Relaxed point defects in P2S3 (P21/c)

Each is one defect in a periodic cell, named by the atoms that it adds and removes. Nearby atoms may have rearranged, and its site needn't be the most stable one. Unless it was free, the lattice is the bulk crystal's, which may come from another functional.

Br in place of one S atom (BrP32S47, atomic moments summing to 0.6 μB), relaxed in HSE06:
80
Lattice="-4.3182 0 -11.1581 0 -11.9927 0 -13.9834 0 0.1037" pbc="T T T"
S -8.773 -4.293 -10.709
P -6.343 -11.299 -10.54
P -13.252 -11.204 -10.515
Br -15.558 -3.669 -10.495
S -4.407 -10.564 -10.14
S -11.338 -10.448 -10.042
S -4.65 -4.932 -9.827
S -11.828 -4.731 -9.842
P -6.325 -1.367 -9.534
P -13.223 -1.271 -9.527
P -9.843 -5.02 -9.302
S -7.551 -10.191 -9.228
S -14.537 -10.14 -9.245
P -16.687 -5.349 -9.104
S -9.468 -7.024 -8.863
S -4.364 -1.471 -8.805
S -11.301 -1.34 -8.703
S -16.483 -7.35 -8.457
P -3.793 -11.505 -8.38
P -13.187 -5.494 -8.389
P -6.093 -5.511 -8.379
P -10.782 -11.367 -8.248
S -12.611 -7.442 -7.947
S -5.684 -7.478 -7.817
S -7.502 -1.065 -7.812
S -14.479 -1.026 -7.849
P -7.119 -11.052 -7.377
P -14.164 -11.012 -7.388
S -9.448 -4.159 -7.445
S -16.344 -4.375 -7.289
P -10.671 -7.322 -7.162
S -5.124 -10.793 -6.872
P -3.787 -7.457 -6.915
S -12.196 -10.692 -6.807
S -12.635 -4.55 -6.605
S -5.559 -4.543 -6.6
P -10.695 -5.258 -6.165
P -3.678 -5.336 -6.067
S -15.269 -10.306 -5.99
S -8.152 -10.304 -5.95
S -3.083 -1.757 -5.205
S -10.033 -1.651 -5.193
P -14.734 -6.736 -4.798
P -7.723 -6.718 -4.842
S -12.795 -7.484 -4.439
S -5.806 -7.466 -4.38
S -13.101 -1.258 -4.324
S -6.123 -1.279 -4.31
P -7.695 -4.648 -3.861
P -14.674 -4.676 -3.787
P -4.133 -1.001 -3.795
P -11.122 -0.928 -3.795
S -1.95 -7.831 -3.573
S -8.977 -7.797 -3.549
S -3.753 -10.982 -3.394
S -10.792 -10.906 -3.376
S -12.705 -4.605 -3.068
S -5.758 -4.575 -3.064
P -14.469 -0.554 -2.848
P -7.462 -0.518 -2.834
P -12.155 -6.574 -2.674
P -5.229 -6.536 -2.599
S -13.948 -10.572 -2.435
S -6.886 -10.55 -2.43
S -1.843 -4.967 -2.153
S -8.916 -4.906 -2.164
S -10.709 -1.773 -1.939
S -3.715 -1.832 -1.926
P -11.998 -10.623 -1.671
P -4.931 -10.646 -1.682
P -1.484 -6.976 -1.729
P -8.587 -6.909 -1.699
S -13.466 -7.289 -1.152
S -6.617 -7.235 -1.14
S -13.869 -1.447 -1.06
S -6.87 -1.419 -1.043
P -11.948 -0.673 -0.643
P -4.928 -0.697 -0.642
S -2.525 -7.688 -0.292
S -9.693 -7.58 -0.283

Br in place of one S atom (BrP32S47, charge -1), relaxed in HSE06:
80
Lattice="-4.3182 0 -11.1581 0 -11.9927 0 -13.9834 0 0.1037" pbc="T T T"
S -8.782 -4.319 -10.717
P -6.322 -11.371 -10.57
P -13.161 -11.276 -10.432
Br -15.022 -3.154 -10.297
S -4.375 -10.652 -10.205
S -11.387 -10.218 -10.031
S -11.872 -4.644 -9.904
S -4.792 -5.088 -9.819
P -6.308 -1.454 -9.601
S -14.562 -10.228 -9.271
P -16.744 -5.519 -9.267
P -9.914 -4.992 -9.326
P -12.844 -1.236 -9.27
S -7.49 -10.286 -9.207
S -4.323 -1.607 -8.962
S -9.554 -6.988 -8.831
P -3.707 -11.663 -8.502
S -16.611 -7.464 -8.46
P -13.291 -5.375 -8.483
S -10.966 -0.885 -8.394
P -6.188 -5.583 -8.331
P -10.757 -10.826 -8.135
S -12.724 -7.318 -7.987
S -7.405 -1.168 -7.824
S -5.794 -7.543 -7.706
S -14.246 -1.005 -7.703
S -9.537 -4.09 -7.483
P -6.989 -11.166 -7.382
P -14.167 -10.962 -7.361
S -16.407 -4.483 -7.447
P -10.804 -7.224 -7.159
S -4.977 -10.941 -6.945
P -3.863 -7.511 -6.883
S -12.287 -10.333 -6.746
S -12.746 -4.43 -6.682
S -5.605 -4.591 -6.575
P -10.822 -5.143 -6.204
P -3.689 -5.367 -6.14
S -15.394 -10.312 -6.033
S -7.96 -10.427 -5.909
S -3.176 -1.831 -5.233
S -9.852 -1.741 -5.048
P -7.745 -6.763 -4.842
P -14.849 -6.681 -4.808
S -12.896 -7.41 -4.488
S -12.961 -1.252 -4.411
S -5.843 -7.514 -4.337
S -6.173 -1.344 -4.204
P -7.727 -4.69 -3.875
P -4.161 -1.053 -3.794
P -14.788 -4.656 -3.731
P -11.014 -0.973 -3.731
S -9.031 -7.822 -3.563
S -2.021 -7.835 -3.592
S -3.775 -11.024 -3.432
S -10.676 -10.943 -3.359
S -12.812 -4.586 -3.032
S -5.808 -4.614 -3.038
P -14.404 -0.533 -3.024
P -12.237 -6.558 -2.703
P -7.445 -0.582 -2.672
S -13.882 -10.554 -2.603
P -5.303 -6.575 -2.553
S -6.867 -10.602 -2.344
S -8.983 -4.919 -2.198
S -1.929 -5.015 -2.094
S -3.65 -1.853 -1.936
S -10.732 -1.835 -1.867
P -4.882 -10.668 -1.682
P -11.98 -10.645 -1.729
P -1.542 -7.033 -1.73
P -8.676 -6.919 -1.713
S -13.518 -7.327 -1.184
S -13.918 -1.415 -1.194
S -6.718 -7.251 -1.114
S -6.752 -1.436 -0.894
P -12.007 -0.677 -0.659
P -4.802 -0.701 -0.612
S -2.562 -7.81 -0.313
S -9.803 -7.584 -0.316

As in place of one P atom (AsP31S48, charge -2), loosely relaxed in r2SCAN+rVV10:
80
Lattice="-4.3182 0 -11.1581 0 -11.9927 0 -13.9834 0 0.1037" pbc="T T T"
S -8.699 -4.31 -10.708
P -13.336 -11.262 -10.487
P -6.301 -11.263 -10.499
S -15.689 -4.083 -10.409
S -4.36 -10.518 -10.054
S -11.391 -10.509 -10.044
S -11.766 -4.757 -9.866
S -4.78 -4.7 -9.743
P -13.298 -1.367 -9.501
P -6.304 -1.351 -9.467
P -9.778 -5.047 -9.294
S -14.569 -10.182 -9.165
S -7.542 -10.131 -9.22
P -16.795 -4.927 -9.062
S -9.43 -7.066 -8.853
S -16.343 -6.972 -8.756
S -11.334 -1.453 -8.73
S -4.348 -1.432 -8.68
P -13.138 -5.479 -8.363
P -10.784 -11.475 -8.278
P -3.798 -11.45 -8.255
P -6.229 -5.391 -8.21
S -12.586 -7.451 -7.942
S -5.507 -7.397 -7.842
S -14.503 -1.1 -7.781
S -7.525 -1.03 -7.766
S -9.386 -4.197 -7.425
P -14.137 -11.073 -7.302
P -7.169 -10.999 -7.339
P -3.535 -7.394 -7.151
P -10.647 -7.371 -7.111
S -16.412 -4.145 -7.142
S -12.139 -10.77 -6.775
S -5.181 -10.718 -6.782
S -12.566 -4.555 -6.576
S -5.88 -4.343 -6.543
P -10.637 -5.311 -6.104
S -15.171 -10.351 -5.864
S -8.261 -10.266 -5.94
P -3.202 -5.571 -5.854
P -15.113 -6.431 -5.201
S -3.064 -1.603 -5.191
S -10.102 -1.731 -5.148
P -7.676 -6.658 -4.956
S -12.428 -7.645 -4.514
S -5.755 -7.442 -4.495
S -6.109 -1.218 -4.29
S -13.158 -1.269 -4.249
S -1.888 -7.86 -3.906
P -14.787 -4.602 -3.913
P -7.652 -4.603 -3.937
P -4.116 -0.883 -3.759
P -11.159 -0.998 -3.722
S -8.938 -7.777 -3.649
S -10.786 -10.969 -3.296
S -3.744 -10.866 -3.332
S -12.815 -4.585 -3.225
S -5.709 -4.548 -3.113
P -12.078 -6.586 -2.855
P -7.515 -0.544 -2.823
P -5.176 -6.528 -2.707
P -14.506 -0.546 -2.739
S -7.058 -10.553 -2.392
S -13.952 -10.563 -2.322
S -1.972 -5.027 -2.303
S -8.87 -4.916 -2.198
P -1.504 -7.066 -1.993
S -10.746 -1.87 -1.851
S -3.718 -1.805 -1.901
P -8.537 -6.941 -1.777
P -11.979 -10.652 -1.577
As -4.995 -10.536 -1.47
S -13.519 -7.28 -1.315
S -6.55 -7.246 -1.202
S -13.909 -1.484 -0.958
S -6.93 -1.501 -1.044
S -2.606 -7.908 -0.638
P -4.983 -0.805 -0.553
P -11.958 -0.74 -0.546
S -9.616 -7.685 -0.366

As in place of one P atom (AsP31S48, charge -3, atomic moments summing to 0.6 μB), loosely relaxed in r2SCAN+rVV10:
80
Lattice="-4.3182 0 -11.1581 0 -11.9927 0 -13.9834 0 0.1037" pbc="T T T"
P -13.671 -11.516 -10.697
S -8.681 -4.333 -10.706
P -6.257 -11.276 -10.522
S -15.79 -4.16 -10.453
S -11.34 -10.476 -10.154
S -4.327 -10.544 -10.015
S -11.759 -4.772 -9.902
S -4.851 -4.764 -9.712
P -13.38 -1.445 -9.539
P -6.3 -1.355 -9.497
S -14.602 -10.225 -9.301
S -7.525 -10.143 -9.26
P -9.78 -5.065 -9.303
P -16.852 -4.981 -9.064
S -9.451 -7.086 -8.871
S -11.399 -1.466 -8.826
S -16.392 -7.021 -8.734
S -4.37 -1.468 -8.65
P -10.787 -11.449 -8.464
P -13.148 -5.492 -8.418
P -3.817 -11.493 -8.213
P -6.275 -5.44 -8.165
S -12.611 -7.465 -7.991
S -5.537 -7.433 -7.774
S -14.539 -1.108 -7.801
S -7.56 -1.039 -7.812
P -14.143 -11.06 -7.416
P -7.195 -11.014 -7.377
S -9.415 -4.205 -7.437
S -16.449 -4.167 -7.159
P -10.681 -7.394 -7.138
P -3.556 -7.422 -7.105
S -12.148 -10.794 -6.904
S -5.22 -10.747 -6.762
S -12.59 -4.564 -6.628
S -5.907 -4.355 -6.521
P -10.673 -5.335 -6.131
S -15.175 -10.288 -5.993
S -8.308 -10.276 -5.995
P -3.201 -5.582 -5.84
P -15.099 -6.43 -5.209
S -2.988 -1.573 -5.115
P -7.655 -6.638 -4.951
S -10.096 -1.784 -5.032
S -12.408 -7.625 -4.531
S -5.743 -7.431 -4.461
S -6.048 -1.217 -4.293
S -13.141 -1.197 -4.153
S -1.842 -7.85 -3.889
P -14.767 -4.582 -3.946
P -7.623 -4.58 -3.949
P -4.072 -0.857 -3.702
S -8.925 -7.751 -3.646
P -11.146 -0.999 -3.62
S -3.731 -10.845 -3.27
S -12.785 -4.544 -3.286
S -10.721 -10.965 -3.237
S -5.691 -4.537 -3.093
P -12.047 -6.534 -2.891
P -7.478 -0.536 -2.852
P -5.167 -6.515 -2.671
P -14.473 -0.527 -2.575
S -7.05 -10.545 -2.417
S -1.934 -4.989 -2.318
S -13.863 -10.52 -2.21
S -8.848 -4.879 -2.209
P -1.455 -7.024 -1.99
P -8.543 -6.902 -1.774
S -3.717 -1.789 -1.846
S -10.727 -1.852 -1.737
P -11.884 -10.595 -1.505
As -5.031 -10.542 -1.397
S -13.461 -7.207 -1.325
S -6.561 -7.223 -1.188
S -6.951 -1.501 -1.062
S -13.918 -1.483 -0.87
S -2.534 -7.853 -0.61
P -5.023 -0.803 -0.514
S -9.629 -7.629 -0.364
P -11.692 -0.565 -0.356

As in place of one P atom (AsP31S48, charge -1, atomic moments summing to 0.5 μB), relaxed in r2SCAN+rVV10:
80
Lattice="-4.3182 0 -11.1581 0 -11.9927 0 -13.9834 0 0.1037" pbc="T T T"
S -8.6 -4.324 -10.686
P -13.34 -11.269 -10.484
P -6.31 -11.262 -10.503
S -15.762 -4.165 -10.55
S -4.366 -10.523 -10.055
S -11.4 -10.507 -10.044
S -11.697 -4.71 -9.909
S -4.818 -4.743 -9.781
P -13.304 -1.359 -9.465
P -6.311 -1.351 -9.481
P -9.726 -5.032 -9.298
S -14.581 -10.176 -9.178
S -7.555 -10.148 -9.215
P -16.809 -4.978 -9.149
S -9.401 -7.057 -8.845
S -16.387 -7.019 -8.795
S -11.341 -1.427 -8.689
S -4.355 -1.447 -8.696
P -13.125 -5.431 -8.464
P -3.803 -11.467 -8.264
P -10.796 -11.443 -8.261
P -6.155 -5.429 -8.203
S -12.596 -7.41 -8.032
S -5.54 -7.44 -7.862
S -14.514 -1.072 -7.753
S -7.533 -1.045 -7.778
S -9.382 -4.183 -7.41
P -14.155 -11.037 -7.302
P -7.166 -11.015 -7.336
S -16.355 -4.176 -7.253
P -3.559 -7.4 -7.165
P -10.673 -7.345 -7.161
S -12.162 -10.724 -6.769
S -5.177 -10.737 -6.778
S -12.605 -4.516 -6.648
S -5.605 -4.493 -6.493
P -10.683 -5.274 -6.14
P -3.337 -5.474 -5.982
S -15.205 -10.305 -5.877
S -8.248 -10.277 -5.932
S -3.062 -1.667 -5.177
P -14.975 -6.519 -5.078
S -10.091 -1.713 -5.149
P -7.628 -6.699 -4.927
S -12.698 -7.494 -4.567
S -5.711 -7.474 -4.421
S -13.149 -1.253 -4.264
S -6.105 -1.262 -4.288
P -14.759 -4.593 -3.897
P -7.627 -4.635 -3.895
S -1.948 -7.821 -3.803
P -4.114 -0.924 -3.753
S -8.935 -7.792 -3.666
P -11.153 -0.98 -3.727
S -3.738 -10.901 -3.353
S -10.776 -10.951 -3.284
S -12.777 -4.544 -3.202
S -5.701 -4.582 -3.03
P -12.152 -6.551 -2.86
P -7.494 -0.566 -2.81
P -14.504 -0.534 -2.755
P -5.184 -6.565 -2.606
S -7.048 -10.57 -2.399
S -13.946 -10.554 -2.328
S -1.925 -4.978 -2.263
S -8.901 -4.926 -2.213
P -1.492 -7.015 -1.91
S -10.737 -1.849 -1.856
S -3.707 -1.823 -1.888
P -8.588 -6.955 -1.773
P -11.98 -10.649 -1.567
As -4.981 -10.546 -1.492
S -13.483 -7.243 -1.279
S -6.617 -7.28 -1.162
S -13.913 -1.479 -0.975
S -6.919 -1.513 -1.02
P -4.973 -0.804 -0.552
S -2.535 -7.829 -0.504
P -11.965 -0.739 -0.548
S -9.712 -7.671 -0.387

As in place of one P atom (AsP31S48, charge -4), loosely relaxed in r2SCAN+rVV10:
80
Lattice="-4.3182 0 -11.1581 0 -11.9927 0 -13.9834 0 0.1037" pbc="T T T"
P -13.786 -11.618 -10.852
S -8.69 -4.321 -10.701
P -6.272 -11.335 -10.55
S -15.802 -4.228 -10.47
S -11.107 -10.299 -10.15
S -4.354 -10.579 -10.042
S -11.772 -4.761 -9.883
S -4.844 -4.816 -9.726
P -13.418 -1.463 -9.591
P -6.305 -1.396 -9.531
S -14.522 -10.222 -9.413
S -7.528 -10.178 -9.26
P -9.789 -5.045 -9.294
P -16.847 -5.034 -9.065
S -9.455 -7.063 -8.866
S -11.434 -1.426 -8.919
S -16.386 -7.067 -8.7
S -4.373 -1.494 -8.684
P -10.695 -11.433 -8.529
P -13.154 -5.475 -8.39
P -3.819 -11.52 -8.252
P -6.262 -5.477 -8.176
S -12.621 -7.448 -7.961
S -5.516 -7.463 -7.775
S -14.536 -1.071 -7.843
S -7.539 -1.066 -7.806
P -14.095 -11.022 -7.508
P -7.189 -11.041 -7.387
S -9.421 -4.174 -7.432
S -16.454 -4.203 -7.163
P -3.547 -7.453 -7.067
P -10.68 -7.367 -7.129
S -12.1 -10.777 -6.982
S -5.209 -10.776 -6.786
S -12.589 -4.533 -6.613
S -5.895 -4.382 -6.537
S -15.117 -10.209 -6.095
P -10.672 -5.31 -6.121
S -8.292 -10.292 -5.997
P -3.211 -5.593 -5.823
P -15.092 -6.415 -5.208
S -3.018 -1.516 -5.167
P -7.658 -6.635 -4.962
S -10.126 -1.836 -4.929
S -12.411 -7.59 -4.519
S -5.751 -7.438 -4.471
S -6.068 -1.168 -4.306
S -13.169 -1.175 -4.101
P -7.606 -4.569 -3.984
S -1.83 -7.832 -3.887
P -14.802 -4.553 -3.95
P -4.084 -0.78 -3.741
S -8.929 -7.724 -3.637
P -11.188 -1.017 -3.535
S -3.771 -10.793 -3.291
S -12.825 -4.517 -3.27
S -10.706 -10.988 -3.174
S -5.665 -4.521 -3.146
P -12.06 -6.493 -2.879
P -7.474 -0.504 -2.833
P -5.157 -6.499 -2.702
P -14.573 -0.52 -2.525
S -7.041 -10.522 -2.368
S -1.948 -4.982 -2.318
S -8.832 -4.832 -2.236
S -13.82 -10.529 -2.129
P -1.459 -7.007 -1.98
S -3.7 -1.749 -1.907
P -8.531 -6.853 -1.779
S -10.815 -1.859 -1.634
P -11.848 -10.578 -1.442
As -5.047 -10.519 -1.296
S -13.464 -7.171 -1.311
S -6.546 -7.18 -1.204
S -6.922 -1.492 -1.071
S -14.202 -1.61 -0.884
S -2.525 -7.835 -0.591
P -4.991 -0.801 -0.534
S -9.615 -7.556 -0.358
P -11.558 -0.465 -0.199

As in place of one P atom (AsP31S48), relaxed in HSE06:
80
Lattice="-4.3182 0 -11.1581 0 -11.9927 0 -13.9834 0 0.1037" pbc="T T T"
S -15.72 -4.287 -10.663
S -8.727 -4.294 -10.716
P -13.34 -11.255 -10.461
P -6.337 -11.254 -10.508
S -4.405 -10.524 -10.083
S -11.41 -10.515 -10.031
S -4.789 -4.721 -9.892
S -11.781 -4.719 -9.84
P -6.332 -1.317 -9.498
P -13.32 -1.315 -9.444
P -16.79 -5.011 -9.252
P -9.799 -5.012 -9.304
S -14.569 -10.149 -9.169
S -7.569 -10.145 -9.221
S -9.439 -7.019 -8.868
S -16.429 -7.018 -8.819
S -11.375 -1.402 -8.67
S -4.389 -1.41 -8.72
P -13.137 -5.439 -8.362
P -6.144 -5.441 -8.414
P -3.832 -11.442 -8.296
P -10.823 -11.433 -8.248
S -5.588 -7.403 -7.99
S -12.582 -7.401 -7.938
S -7.534 -1.018 -7.795
S -14.52 -1.019 -7.739
P -7.17 -11.005 -7.362
S -16.382 -4.15 -7.396
S -9.391 -4.15 -7.448
P -14.159 -11.003 -7.31
P -10.638 -7.311 -7.163
P -3.644 -7.311 -7.216
S -12.178 -10.711 -6.772
S -5.189 -10.716 -6.822
S -12.554 -4.521 -6.579
S -5.562 -4.522 -6.632
P -10.622 -5.254 -6.155
P -3.63 -5.255 -6.207
S -8.243 -10.275 -5.957
S -15.228 -10.275 -5.902
S -3.076 -1.721 -5.165
S -10.068 -1.713 -5.112
P -14.672 -6.734 -4.852
P -7.685 -6.726 -4.905
S -5.755 -7.465 -4.48
S -12.74 -7.467 -4.426
S -6.113 -1.27 -4.277
S -13.118 -1.283 -4.236
P -7.667 -4.671 -3.892
P -14.661 -4.679 -3.839
S -1.919 -7.841 -3.666
P -11.136 -0.989 -3.7
P -4.128 -0.969 -3.75
S -8.919 -7.83 -3.617
S -3.735 -10.963 -3.373
S -10.778 -10.974 -3.269
S -12.717 -4.589 -3.064
S -5.722 -4.582 -3.121
P -14.476 -0.564 -2.76
P -7.477 -0.562 -2.805
P -5.171 -6.545 -2.699
P -12.159 -6.55 -2.642
S -6.996 -10.582 -2.404
S -13.923 -10.593 -2.339
S -8.867 -4.966 -2.186
S -1.876 -4.977 -2.237
S -3.723 -1.854 -1.901
P -8.511 -6.975 -1.759
P -1.511 -6.983 -1.809
S -10.728 -1.846 -1.842
P -11.978 -10.68 -1.565
As -4.948 -10.595 -1.516
S -13.515 -7.275 -1.166
S -6.528 -7.264 -1.22
S -13.891 -1.477 -0.974
S -6.899 -1.493 -1.023
P -4.96 -0.813 -0.569
P -11.96 -0.741 -0.552
S -2.582 -7.709 -0.397
S -9.578 -7.702 -0.347

As in place of one P atom (AsP31S48, charge -1, atomic moments summing to 0.5 μB), relaxed in HSE06:
80
Lattice="-4.3182 0 -11.1581 0 -11.9927 0 -13.9834 0 0.1037" pbc="T T T"
S -8.624 -4.314 -10.653
P -13.334 -11.271 -10.472
P -6.306 -11.262 -10.497
S -15.774 -4.172 -10.51
S -11.405 -10.524 -10.05
S -4.377 -10.537 -10.062
S -11.705 -4.714 -9.876
S -4.808 -4.74 -9.729
P -13.301 -1.333 -9.46
P -6.312 -1.327 -9.486
P -9.746 -5.025 -9.274
S -14.564 -10.169 -9.18
S -7.534 -10.139 -9.217
P -16.807 -4.982 -9.108
S -16.396 -7.003 -8.77
S -9.42 -7.033 -8.833
S -11.354 -1.407 -8.689
S -4.374 -1.43 -8.701
P -13.123 -5.432 -8.452
P -3.817 -11.464 -8.276
P -10.807 -11.436 -8.268
P -6.121 -5.445 -8.174
S -12.59 -7.396 -8.025
S -5.504 -7.434 -7.851
S -14.499 -1.043 -7.756
S -7.524 -1.021 -7.791
P -7.156 -11.009 -7.359
S -9.401 -4.174 -7.406
P -14.147 -11.027 -7.322
P -10.683 -7.324 -7.161
S -16.35 -4.194 -7.227
P -3.537 -7.384 -7.137
S -12.164 -10.722 -6.795
S -5.178 -10.736 -6.809
S -12.592 -4.522 -6.655
S -5.54 -4.532 -6.455
P -10.689 -5.277 -6.153
S -8.238 -10.279 -5.961
P -3.343 -5.468 -5.963
S -15.202 -10.304 -5.906
P -14.968 -6.524 -5.098
S -10.096 -1.709 -5.118
S -3.076 -1.675 -5.148
P -7.62 -6.698 -4.917
S -12.762 -7.455 -4.605
S -5.722 -7.465 -4.414
S -6.108 -1.264 -4.263
S -13.144 -1.254 -4.234
P -7.619 -4.656 -3.897
P -14.777 -4.608 -3.924
S -1.954 -7.802 -3.832
S -8.915 -7.801 -3.67
P -11.159 -0.984 -3.702
P -4.128 -0.937 -3.732
S -10.788 -10.973 -3.271
S -3.757 -10.929 -3.341
S -12.811 -4.551 -3.212
S -5.71 -4.595 -3.038
P -12.184 -6.537 -2.889
P -7.484 -0.573 -2.8
P -14.489 -0.537 -2.747
P -5.185 -6.562 -2.616
S -7.026 -10.587 -2.396
S -13.929 -10.57 -2.327
S -1.917 -4.993 -2.29
S -8.882 -4.95 -2.227
P -1.495 -7.011 -1.953
S -10.757 -1.857 -1.851
S -3.723 -1.83 -1.885
P -8.568 -6.962 -1.798
P -11.982 -10.672 -1.563
As -4.984 -10.575 -1.492
S -13.494 -7.247 -1.332
S -6.608 -7.277 -1.195
S -13.905 -1.466 -0.971
S -6.908 -1.499 -1.016
P -4.974 -0.8 -0.56
P -11.97 -0.738 -0.555
S -2.526 -7.823 -0.548
S -9.687 -7.681 -0.421

As in place of one P atom (AsP31S48, charge -2), loosely relaxed in HSE06:
80
Lattice="-4.3182 0 -11.1581 0 -11.9927 0 -13.9834 0 0.1037" pbc="T T T"
S -8.723 -4.308 -10.687
P -13.327 -11.267 -10.478
P -6.298 -11.265 -10.488
S -15.705 -4.085 -10.363
S -4.371 -10.524 -10.066
S -11.397 -10.524 -10.049
S -11.774 -4.758 -9.84
S -4.778 -4.706 -9.687
P -13.298 -1.346 -9.498
P -6.298 -1.326 -9.462
P -9.797 -5.044 -9.277
S -14.55 -10.178 -9.172
S -7.526 -10.123 -9.224
P -16.8 -4.932 -9.016
S -9.447 -7.048 -8.851
S -16.355 -6.958 -8.722
S -11.352 -1.437 -8.723
S -4.358 -1.42 -8.681
P -13.132 -5.485 -8.357
P -10.804 -11.47 -8.283
P -3.827 -11.444 -8.271
P -6.218 -5.403 -8.187
S -12.576 -7.442 -7.942
S -5.487 -7.383 -7.825
S -14.494 -1.073 -7.788
S -7.515 -1.007 -7.774
P -7.153 -10.993 -7.365
S -9.405 -4.201 -7.422
P -14.129 -11.064 -7.327
P -10.65 -7.358 -7.119
P -3.53 -7.383 -7.122
S -16.413 -4.156 -7.111
S -12.145 -10.762 -6.796
S -5.179 -10.707 -6.802
S -12.559 -4.569 -6.581
S -5.879 -4.363 -6.517
P -10.646 -5.321 -6.116
S -8.243 -10.265 -5.972
S -15.169 -10.353 -5.899
P -3.201 -5.575 -5.832
P -15.113 -6.424 -5.225
S -3.085 -1.613 -5.152
S -10.109 -1.729 -5.115
P -7.669 -6.651 -4.952
S -12.429 -7.625 -4.54
S -5.763 -7.422 -4.49
S -6.112 -1.228 -4.277
S -13.154 -1.278 -4.229
S -1.891 -7.844 -3.942
P -14.789 -4.613 -3.94
P -7.649 -4.621 -3.932
S -8.917 -7.771 -3.653
P -11.169 -1.003 -3.698
P -4.135 -0.894 -3.729
S -10.795 -10.991 -3.289
S -3.755 -10.891 -3.319
S -12.831 -4.601 -3.239
S -5.72 -4.554 -3.115
P -12.09 -6.577 -2.876
P -7.479 -0.544 -2.804
P -5.179 -6.518 -2.712
P -14.483 -0.552 -2.734
S -7.039 -10.558 -2.384
S -13.936 -10.579 -2.33
S -1.959 -5.039 -2.337
S -8.853 -4.936 -2.202
P -1.502 -7.06 -2.041
S -3.732 -1.816 -1.894
P -8.52 -6.945 -1.792
S -10.763 -1.875 -1.847
P -11.983 -10.674 -1.581
As -4.995 -10.559 -1.471
S -13.524 -7.279 -1.371
S -6.542 -7.239 -1.229
S -13.899 -1.475 -0.954
S -6.923 -1.498 -1.029
S -2.591 -7.906 -0.687
P -4.99 -0.801 -0.567
P -11.965 -0.736 -0.558
S -9.593 -7.686 -0.384

As in place of one P atom (AsP31S48, charge -3, atomic moments summing to 0.5 μB), relaxed in HSE06:
80
Lattice="-4.3182 0 -11.1581 0 -11.9927 0 -13.9834 0 0.1037" pbc="T T T"
P -13.656 -11.517 -10.72
S -8.708 -4.328 -10.677
P -6.233 -11.275 -10.502
S -15.797 -4.167 -10.395
S -11.366 -10.508 -10.197
S -4.322 -10.542 -10.003
S -11.774 -4.774 -9.871
S -4.84 -4.759 -9.656
P -13.399 -1.425 -9.567
P -6.281 -1.335 -9.491
S -14.591 -10.233 -9.334
S -7.501 -10.14 -9.261
P -9.805 -5.057 -9.281
P -16.852 -4.985 -9.008
S -9.47 -7.062 -8.862
S -11.429 -1.464 -8.846
S -16.395 -7.006 -8.694
S -4.368 -1.442 -8.641
P -10.816 -11.466 -8.501
P -13.144 -5.497 -8.399
P -3.818 -11.478 -8.208
P -6.249 -5.443 -8.136
S -12.606 -7.457 -7.98
S -5.51 -7.416 -7.763
S -14.539 -1.083 -7.832
S -7.536 -1.017 -7.822
P -14.136 -11.054 -7.467
P -7.181 -11.007 -7.394
S -9.438 -4.205 -7.428
P -10.686 -7.373 -7.137
P -3.546 -7.411 -7.074
S -16.447 -4.18 -7.119
S -12.15 -10.79 -6.958
S -5.219 -10.74 -6.78
S -12.586 -4.572 -6.623
S -5.896 -4.382 -6.481
P -10.685 -5.339 -6.133
S -15.155 -10.287 -6.041
S -8.304 -10.278 -6.025
P -3.203 -5.59 -5.813
P -15.094 -6.43 -5.238
S -2.989 -1.574 -5.079
P -7.646 -6.629 -4.952
S -10.117 -1.78 -4.984
S -12.42 -7.593 -4.568
S -5.751 -7.419 -4.467
S -6.045 -1.219 -4.278
S -13.141 -1.203 -4.107
P -14.781 -4.597 -3.984
S -1.842 -7.843 -3.931
P -7.615 -4.599 -3.947
S -8.905 -7.744 -3.657
P -4.084 -0.866 -3.68
P -11.156 -1.003 -3.57
S -3.75 -10.868 -3.252
S -12.819 -4.559 -3.298
S -10.726 -10.989 -3.196
S -5.694 -4.543 -3.104
P -12.072 -6.527 -2.918
P -7.467 -0.545 -2.852
P -5.176 -6.51 -2.69
P -14.444 -0.513 -2.551
S -7.038 -10.563 -2.421
S -1.935 -5.012 -2.365
S -13.838 -10.525 -2.191
S -8.83 -4.898 -2.217
P -1.457 -7.026 -2.046
P -8.522 -6.907 -1.798
S -3.736 -1.789 -1.839
S -10.742 -1.854 -1.708
P -11.876 -10.621 -1.469
As -5.043 -10.556 -1.396
S -13.472 -7.208 -1.38
S -6.551 -7.223 -1.22
S -6.948 -1.5 -1.072
S -13.863 -1.446 -0.836
S -2.526 -7.856 -0.668
P -5.042 -0.794 -0.528
S -9.608 -7.631 -0.397
P -11.739 -0.588 -0.343
